Relaxed structures from a DFT study of these cases:
- the etch step (*Si)2(*SiCl)SiCl + Cl2(g) → (*Si)2SiCl2 + *SiCl2 (Cl2 breaking the Si-Si dimer bond) on Si(100)-(2×1), with one Cl on each dimer atom
- the etch step Cl2(g) → Cl (held as an anion, near the surface but with no covalent bond to it) + Cl (on the site's own Si and its neighbour Si), with the surface's Si-Si (the named bond) parted (the first reaction of Cl2 near the Si-Si dimer bond of (*Si)2(*SiCl)SiCl) on Si(100)-(2×1), with one Cl on each dimer atom

They can include metastable forms and reference structures, such as a clean host or a free molecule. Learned potentials proposed many of the starting structures, and made any amorphous part.

A slab (Cl10H16Si56), relaxed in r2SCAN+rVV10 with the first 32 atoms held:
82
Lattice="10.8715 0 0 0 10.8715 0 0 0 27.5" pbc="T T F"
H 0.805 0.805 6.004
H 6.24 0.804 6
H 1.913 1.913 6.004
H 7.35 1.914 6
H 3.523 3.523 6.004
H 8.958 3.522 6
H 4.63 4.63 6.004
H 10.068 4.632 6
H 0.804 6.24 6
H 6.241 6.241 6.004
H 1.914 7.35 6
H 7.348 7.348 6.004
H 3.522 8.958 6
H 8.959 8.959 6.004
H 4.632 10.068 6
H 10.066 10.066 6.004
Si 0 0 6.927
Si 5.436 0 6.927
Si 2.718 2.718 6.927
Si 8.154 2.718 6.927
Si 0 5.436 6.927
Si 5.436 5.436 6.927
Si 2.718 8.154 6.927
Si 8.154 8.154 6.927
Si 4.077 1.359 8.286
Si 9.513 1.359 8.286
Si 1.359 4.077 8.286
Si 6.795 4.077 8.286
Si 4.077 6.795 8.286
Si 9.513 6.795 8.286
Si 1.359 9.513 8.286
Si 6.795 9.513 8.286
Si 8.131 0.022 9.642
Si 5.458 2.696 9.643
Si 10.849 2.74 9.643
Si 8.176 5.414 9.642
Si 2.696 5.457 9.642
Si 0.022 8.131 9.643
Si 5.414 8.175 9.643
Si 2.74 10.85 9.642
Si 1.359 1.36 10.922
Si 4.076 4.076 10.923
Si 6.796 6.794 10.921
Si 9.511 9.512 10.921
Si 6.796 1.359 11.078
Si 9.512 4.077 11.078
Si 1.359 6.793 11.077
Si 4.077 9.514 11.076
Si 10.87 0 12.241
Si 2.717 2.717 12.246
Si 5.438 5.434 12.243
Si 8.154 8.153 12.244
Si 5.436 0.001 12.475
Si 8.154 2.719 12.477
Si -0.001 5.434 12.475
Si 2.718 8.154 12.47
Si 9.581 1.293 13.726
Si 4.013 1.427 13.727
Si 1.425 4.011 13.728
Si 6.726 4.141 13.729
Si 4.145 6.732 13.718
Si 9.447 6.86 13.725
Si 6.86 9.447 13.724
Si 1.29 9.576 13.717
Si 2.221 0.49 14.934
Si 0.512 2.207 14.939
Si 4.927 3.225 14.947
Si 3.22 4.942 14.934
Si 7.651 5.938 14.937
Si 5.941 7.65 14.938
Si 10.368 8.657 14.937
Si 8.658 10.368 14.937
Cl 2.73 10.815 16.849
Cl 5.41 2.733 16.885
Cl 10.856 2.706 16.876
Cl 8.148 5.441 16.872
Cl 2.713 5.479 16.853
Cl 5.451 8.142 16.875
Cl 10.86 8.163 16.873
Cl 8.156 10.869 16.869
Cl 2.274 2.693 19.122
Cl 3.819 2.657 20.388

A slab (Cl10H16Si56), relaxed in r2SCAN+rVV10 with the first 32 atoms held:
82
Lattice="10.8715 0 0 0 10.8715 0 0 0 27.5" pbc="T T F"
H 0.805 0.805 6.004
H 6.24 0.804 6
H 1.913 1.913 6.004
H 7.35 1.914 6
H 3.523 3.523 6.004
H 8.958 3.522 6
H 4.63 4.63 6.004
H 10.068 4.632 6
H 0.804 6.24 6
H 6.241 6.241 6.004
H 1.914 7.35 6
H 7.348 7.348 6.004
H 3.522 8.958 6
H 8.959 8.959 6.004
H 4.632 10.068 6
H 10.066 10.066 6.004
Si 0 0 6.927
Si 5.436 0 6.927
Si 2.718 2.718 6.927
Si 8.154 2.718 6.927
Si 0 5.436 6.927
Si 5.436 5.436 6.927
Si 2.718 8.154 6.927
Si 8.154 8.154 6.927
Si 4.077 1.359 8.286
Si 9.513 1.359 8.286
Si 1.359 4.077 8.286
Si 6.795 4.077 8.286
Si 4.077 6.795 8.286
Si 9.513 6.795 8.286
Si 1.359 9.513 8.286
Si 6.795 9.513 8.286
Si 8.132 0.022 9.643
Si 5.458 2.696 9.643
Si 10.849 2.74 9.642
Si 8.175 5.414 9.643
Si 2.697 5.457 9.643
Si 0.022 8.132 9.643
Si 5.414 8.175 9.643
Si 2.74 10.849 9.642
Si 1.358 1.358 10.92
Si 4.078 4.078 10.923
Si 6.795 6.795 10.924
Si 9.512 9.512 10.922
Si 6.795 1.359 11.077
Si 9.512 4.077 11.076
Si 1.359 6.795 11.077
Si 4.077 9.512 11.077
Si 0.001 0 12.242
Si 2.717 2.717 12.241
Si 5.436 5.436 12.248
Si 8.154 8.154 12.245
Si 8.153 2.718 12.474
Si -0.001 5.436 12.473
Si 2.719 8.153 12.474
Si 5.436 10.87 12.473
Si 9.579 1.293 13.723
Si 4.009 1.422 13.72
Si 1.422 4.009 13.721
Si 6.731 4.143 13.728
Si 4.143 6.731 13.729
Si 9.447 6.86 13.725
Si 6.86 9.446 13.727
Si 1.294 9.578 13.722
Si 2.214 0.503 14.937
Si 0.504 2.214 14.937
Si 4.93 3.219 14.932
Si 3.219 4.93 14.932
Si 7.652 5.94 14.943
Si 5.941 7.651 14.944
Si 10.369 8.658 14.936
Si 8.658 10.369 14.936
Cl 2.713 0.005 16.871
Cl 8.163 0.006 16.868
Cl 0.007 2.711 16.872
Cl 5.415 2.713 16.87
Cl 2.714 5.415 16.87
Cl 8.156 5.446 16.876
Cl 0.006 8.163 16.868
Cl 5.449 8.15 16.879
Cl 5.245 5.197 19.266
Cl 6.292 6.297 20.558

A slab (Cl8H16Si56), relaxed in r2SCAN+rVV10 with the first 32 atoms held:
80
Lattice="10.8715 0 0 0 10.8715 0 0 0 30" pbc="T T F"
H 0.805 0.805 6.004
H 6.24 0.804 6
H 1.913 1.913 6.004
H 7.35 1.914 6
H 3.523 3.523 6.004
H 8.958 3.522 6
H 4.63 4.63 6.004
H 10.068 4.632 6
H 0.804 6.24 6
H 6.241 6.241 6.004
H 1.914 7.35 6
H 7.348 7.348 6.004
H 3.522 8.958 6
H 8.959 8.959 6.004
H 4.632 10.068 6
H 10.066 10.066 6.004
Si 0 0 6.927
Si 5.436 0 6.927
Si 2.718 2.718 6.927
Si 8.154 2.718 6.927
Si 0 5.436 6.927
Si 5.436 5.436 6.927
Si 2.718 8.154 6.927
Si 8.154 8.154 6.927
Si 4.077 1.359 8.286
Si 9.513 1.359 8.286
Si 1.359 4.077 8.286
Si 6.795 4.077 8.286
Si 4.077 6.795 8.286
Si 9.513 6.795 8.286
Si 1.359 9.513 8.286
Si 6.795 9.513 8.286
Si 8.132 0.022 9.643
Si 5.457 2.696 9.643
Si 10.85 2.74 9.643
Si 8.175 5.414 9.643
Si 2.696 5.458 9.643
Si 0.022 8.132 9.643
Si 5.414 8.175 9.643
Si 2.739 10.85 9.643
Si 1.359 1.359 10.922
Si 4.077 4.077 10.922
Si 6.794 6.795 10.922
Si 9.512 9.513 10.922
Si 6.795 1.359 11.077
Si 9.513 4.077 11.077
Si 1.359 6.795 11.077
Si 4.077 9.513 11.077
Si 0 0 12.244
Si 2.717 2.718 12.244
Si 5.436 5.436 12.244
Si 8.153 8.154 12.244
Si 5.435 0 12.474
Si 8.153 2.718 12.474
Si 0 5.436 12.474
Si 2.718 8.154 12.474
Si 9.578 1.294 13.725
Si 4.011 1.425 13.724
Si 1.424 4.011 13.725
Si 6.729 4.142 13.724
Si 4.142 6.729 13.725
Si 9.447 6.86 13.724
Si 6.86 9.447 13.724
Si 1.293 9.578 13.725
Si 2.214 0.503 14.937
Si 0.503 2.214 14.938
Si 4.932 3.221 14.937
Si 3.221 4.932 14.938
Si 7.65 5.939 14.937
Si 5.939 7.65 14.937
Si 10.368 8.657 14.937
Si 8.657 10.368 14.937
Cl 2.711 0.007 16.872
Cl 0.007 2.71 16.873
Cl 5.429 2.724 16.872
Cl 2.724 5.428 16.873
Cl 8.147 5.443 16.872
Cl 5.442 8.146 16.873
Cl 10.864 8.16 16.873
Cl 8.16 10.865 16.872

A slab (Cl10H16Si56), relaxed in r2SCAN+rVV10 with the first 32 atoms held:
82
Lattice="10.8715 0 0 0 10.8715 0 0 0 30" pbc="T T F"
H 0.805 0.805 6.004
H 6.24 0.804 6
H 1.913 1.913 6.004
H 7.35 1.914 6
H 3.523 3.523 6.004
H 8.958 3.522 6
H 4.63 4.63 6.004
H 10.068 4.632 6
H 0.804 6.24 6
H 6.241 6.241 6.004
H 1.914 7.35 6
H 7.348 7.348 6.004
H 3.522 8.958 6
H 8.959 8.959 6.004
H 4.632 10.068 6
H 10.066 10.066 6.004
Si 0 0 6.927
Si 5.436 0 6.927
Si 2.718 2.718 6.927
Si 8.154 2.718 6.927
Si 0 5.436 6.927
Si 5.436 5.436 6.927
Si 2.718 8.154 6.927
Si 8.154 8.154 6.927
Si 4.077 1.359 8.286
Si 9.513 1.359 8.286
Si 1.359 4.077 8.286
Si 6.795 4.077 8.286
Si 4.077 6.795 8.286
Si 9.513 6.795 8.286
Si 1.359 9.513 8.286
Si 6.795 9.513 8.286
Si 8.131 0.022 9.642
Si 5.458 2.696 9.644
Si 10.849 2.74 9.643
Si 8.176 5.414 9.642
Si 2.697 5.457 9.642
Si 0.022 8.131 9.643
Si 5.414 8.175 9.643
Si 2.74 10.85 9.642
Si 1.359 1.359 10.922
Si 4.077 4.076 10.923
Si 6.796 6.794 10.921
Si 9.511 9.512 10.921
Si 6.796 1.359 11.078
Si 9.512 4.077 11.078
Si 1.359 6.793 11.077
Si 4.077 9.514 11.076
Si 10.87 0 12.241
Si 2.718 2.717 12.246
Si 5.438 5.434 12.243
Si 8.153 8.153 12.244
Si 5.436 0.001 12.475
Si 8.154 2.719 12.477
Si 0 5.434 12.475
Si 2.718 8.154 12.47
Si 9.581 1.293 13.726
Si 4.013 1.427 13.727
Si 1.425 4.011 13.727
Si 6.727 4.141 13.729
Si 4.145 6.732 13.719
Si 9.447 6.86 13.725
Si 6.86 9.447 13.724
Si 1.29 9.576 13.717
Si 2.221 0.49 14.935
Si 0.512 2.208 14.939
Si 4.927 3.225 14.946
Si 3.22 4.942 14.934
Si 7.65 5.938 14.937
Si 5.941 7.65 14.938
Si 10.368 8.657 14.937
Si 8.658 10.368 14.936
Cl 2.732 10.811 16.848
Cl 5.411 2.732 16.884
Cl 10.856 2.708 16.876
Cl 8.147 5.441 16.872
Cl 2.713 5.477 16.853
Cl 5.451 8.141 16.875
Cl 10.86 8.164 16.873
Cl 8.157 10.868 16.869
Cl 2.285 2.69 19.129
Cl 3.847 2.563 20.367

A slab (Cl10H16Si56), relaxed in r2SCAN+rVV10 with the first 32 atoms held:
82
Lattice="10.8715 0 0 0 10.8715 0 0 0 30" pbc="T T F"
H 0.805 0.805 6.004
H 6.24 0.804 6
H 1.913 1.913 6.004
H 7.35 1.914 6
H 3.523 3.523 6.004
H 8.958 3.522 6
H 4.63 4.63 6.004
H 10.068 4.632 6
H 0.804 6.24 6
H 6.241 6.241 6.004
H 1.914 7.35 6
H 7.348 7.348 6.004
H 3.522 8.958 6
H 8.959 8.959 6.004
H 4.632 10.068 6
H 10.066 10.066 6.004
Si 0 0 6.927
Si 5.436 0 6.927
Si 2.718 2.718 6.927
Si 8.154 2.718 6.927
Si 0 5.436 6.927
Si 5.436 5.436 6.927
Si 2.718 8.154 6.927
Si 8.154 8.154 6.927
Si 4.077 1.359 8.286
Si 9.513 1.359 8.286
Si 1.359 4.077 8.286
Si 6.795 4.077 8.286
Si 4.077 6.795 8.286
Si 9.513 6.795 8.286
Si 1.359 9.513 8.286
Si 6.795 9.513 8.286
Si 8.131 0.022 9.642
Si 5.458 2.696 9.643
Si 10.85 2.74 9.643
Si 8.176 5.414 9.642
Si 2.696 5.457 9.642
Si 0.022 8.132 9.643
Si 5.414 8.176 9.643
Si 2.739 10.851 9.642
Si 1.359 1.359 10.923
Si 4.077 4.076 10.922
Si 6.796 6.795 10.921
Si 9.512 9.513 10.921
Si 6.795 1.359 11.077
Si 9.512 4.077 11.078
Si 1.359 6.793 11.076
Si 4.077 9.514 11.076
Si 10.87 0.001 12.243
Si 2.718 2.718 12.246
Si 5.437 5.436 12.242
Si 8.154 8.154 12.244
Si 5.437 0.001 12.474
Si 8.154 2.717 12.476
Si 0 5.435 12.475
Si 2.717 8.154 12.47
Si 9.581 1.295 13.728
Si 4.011 1.423 13.728
Si 1.423 4.009 13.727
Si 6.728 4.143 13.725
Si 4.145 6.732 13.719
Si 9.447 6.86 13.725
Si 6.861 9.447 13.724
Si 1.291 9.577 13.719
Si 2.215 0.496 14.936
Si 0.508 2.211 14.946
Si 4.926 3.228 14.936
Si 3.217 4.942 14.934
Si 7.65 5.939 14.938
Si 5.94 7.651 14.938
Si 10.367 8.658 14.938
Si 8.657 10.37 14.937
Cl 8.155 -0.001 16.87
Cl 0.021 2.704 16.882
Cl 5.445 2.739 16.877
Cl 8.147 5.439 16.872
Cl 2.718 5.463 16.859
Cl 5.446 8.145 16.873
Cl 10.861 8.162 16.873
Cl 2.721 10.841 16.858
Cl 3.239 2.715 19.185
Cl 1.842 2.523 20.599

A slab (Cl10H16Si56), relaxed in r2SCAN+rVV10 with the first 32 atoms held:
82
Lattice="10.8715 0 0 0 10.8715 0 0 0 27.5" pbc="T T F"
H 0.805 0.805 6.004
H 6.24 0.804 6
H 1.913 1.913 6.004
H 7.35 1.914 6
H 3.523 3.523 6.004
H 8.958 3.522 6
H 4.63 4.63 6.004
H 10.068 4.632 6
H 0.804 6.24 6
H 6.241 6.241 6.004
H 1.914 7.35 6
H 7.348 7.348 6.004
H 3.522 8.958 6
H 8.959 8.959 6.004
H 4.632 10.068 6
H 10.066 10.066 6.004
Si 0 0 6.927
Si 5.436 0 6.927
Si 2.718 2.718 6.927
Si 8.154 2.718 6.927
Si 0 5.436 6.927
Si 5.436 5.436 6.927
Si 2.718 8.154 6.927
Si 8.154 8.154 6.927
Si 4.077 1.359 8.286
Si 9.513 1.359 8.286
Si 1.359 4.077 8.286
Si 6.795 4.077 8.286
Si 4.077 6.795 8.286
Si 9.513 6.795 8.286
Si 1.359 9.513 8.286
Si 6.795 9.513 8.286
Si 2.722 0.007 9.625
Si 8.132 0.025 9.637
Si 5.461 2.706 9.642
Si 2.693 5.447 9.642
Si 0.022 8.129 9.637
Si 5.431 8.148 9.625
Si 10.848 2.742 9.668
Si 8.178 5.41 9.666
Si 4.077 4.076 10.932
Si 9.513 9.513 10.906
Si 1.368 1.373 10.964
Si 6.788 6.781 10.96
Si 4.076 9.513 10.973
Si 6.813 1.385 11.068
Si 9.513 4.077 11.129
Si 1.34 6.769 11.068
Si 10.819 0.032 12.245
Si 8.207 8.121 12.242
Si 2.805 2.679 12.298
Si 5.352 5.474 12.291
Si 2.674 8.229 12.352
Si 5.478 10.797 12.351
Si 8.094 2.764 12.542
Si 0.06 5.391 12.543
Si 4.055 1.204 13.671
Si 4.104 6.948 13.662
Si 1.222 9.541 13.659
Si 6.931 9.483 13.653
Si 9.583 1.353 13.771
Si 1.583 3.981 13.808
Si 6.571 4.174 13.806
Si 9.443 6.802 13.771
Si 2.208 0.367 14.903
Si 5.945 7.788 14.898
Si 10.331 8.648 14.936
Si 8.688 10.38 14.933
Si 0.584 2.176 14.973
Si 7.569 5.981 14.971
Si 5.228 2.639 15.087
Si 2.932 5.519 15.08
Cl 6.757 2.102 16.324
Cl 1.409 6.094 16.307
Cl 3.645 2.675 16.485
Cl 4.512 5.472 16.481
Cl 5.521 8.554 16.762
Cl 2.614 10.474 16.772
Cl 0.069 2.595 16.924
Cl 8.085 5.567 16.924
Cl 10.651 8.47 16.963
Cl 8.346 10.558 16.956

A slab (Cl10H16Si56), relaxed in r2SCAN+rVV10 with the first 32 atoms held:
82
Lattice="10.8715 0 0 0 10.8715 0 0 0 27.5" pbc="T T F"
H 0.805 0.805 6.004
H 6.24 0.804 6
H 1.913 1.913 6.004
H 7.35 1.914 6
H 3.523 3.523 6.004
H 8.958 3.522 6
H 4.63 4.63 6.004
H 10.068 4.632 6
H 0.804 6.24 6
H 6.241 6.241 6.004
H 1.914 7.35 6
H 7.348 7.348 6.004
H 3.522 8.958 6
H 8.959 8.959 6.004
H 4.632 10.068 6
H 10.066 10.066 6.004
Si 0 0 6.927
Si 5.436 0 6.927
Si 2.718 2.718 6.927
Si 8.154 2.718 6.927
Si 0 5.436 6.927
Si 5.436 5.436 6.927
Si 2.718 8.154 6.927
Si 8.154 8.154 6.927
Si 4.077 1.359 8.286
Si 9.513 1.359 8.286
Si 1.359 4.077 8.286
Si 6.795 4.077 8.286
Si 4.077 6.795 8.286
Si 9.513 6.795 8.286
Si 1.359 9.513 8.286
Si 6.795 9.513 8.286
Si 8.136 0.013 9.638
Si 0.004 2.72 9.626
Si 5.452 2.689 9.647
Si 8.159 5.424 9.637
Si 2.696 5.464 9.636
Si 0.026 8.13 9.644
Si 5.407 8.174 9.641
Si 2.735 0 9.672
Si 4.061 4.076 10.916
Si 6.766 6.791 10.938
Si 9.52 9.513 10.923
Si 1.37 1.398 10.991
Si 9.525 4.058 10.999
Si 6.788 1.333 11.068
Si 1.382 6.806 11.076
Si 4.078 9.506 11.083
Si 8.115 8.182 12.232
Si 2.686 2.846 12.337
Si 5.427 5.382 12.259
Si 0.029 10.839 12.265
Si 8.228 2.667 12.386
Si 10.839 5.43 12.389
Si 2.762 8.129 12.507
Si 5.42 10.869 12.495
Si 6.855 4.102 13.603
Si 9.439 6.849 13.619
Si 9.595 1.264 13.716
Si 3.97 1.46 13.715
Si 1.328 4.161 13.826
Si 4.206 6.67 13.791
Si 6.866 9.457 13.779
Si 1.32 9.551 13.774
Si 5.47 2.791 14.928
Si 7.725 5.874 14.882
Si 10.342 8.583 14.89
Si 2.192 0.546 14.962
Si 0.456 2.245 14.961
Si 6.033 7.597 14.969
Si 8.722 10.322 14.962
Si 2.573 5.709 15.238
Cl 2.45 7.708 15.947
Cl 6.447 1.433 16.095
Cl 4.836 4.135 16.366
Cl 8.242 5.202 16.756
Cl 10.394 7.89 16.836
Cl 2.729 0.147 16.913
Cl 10.652 2.489 16.887
Cl 5.698 8.033 16.955
Cl 8.61 10.534 17.017
Cl 1.995 4.913 17.067
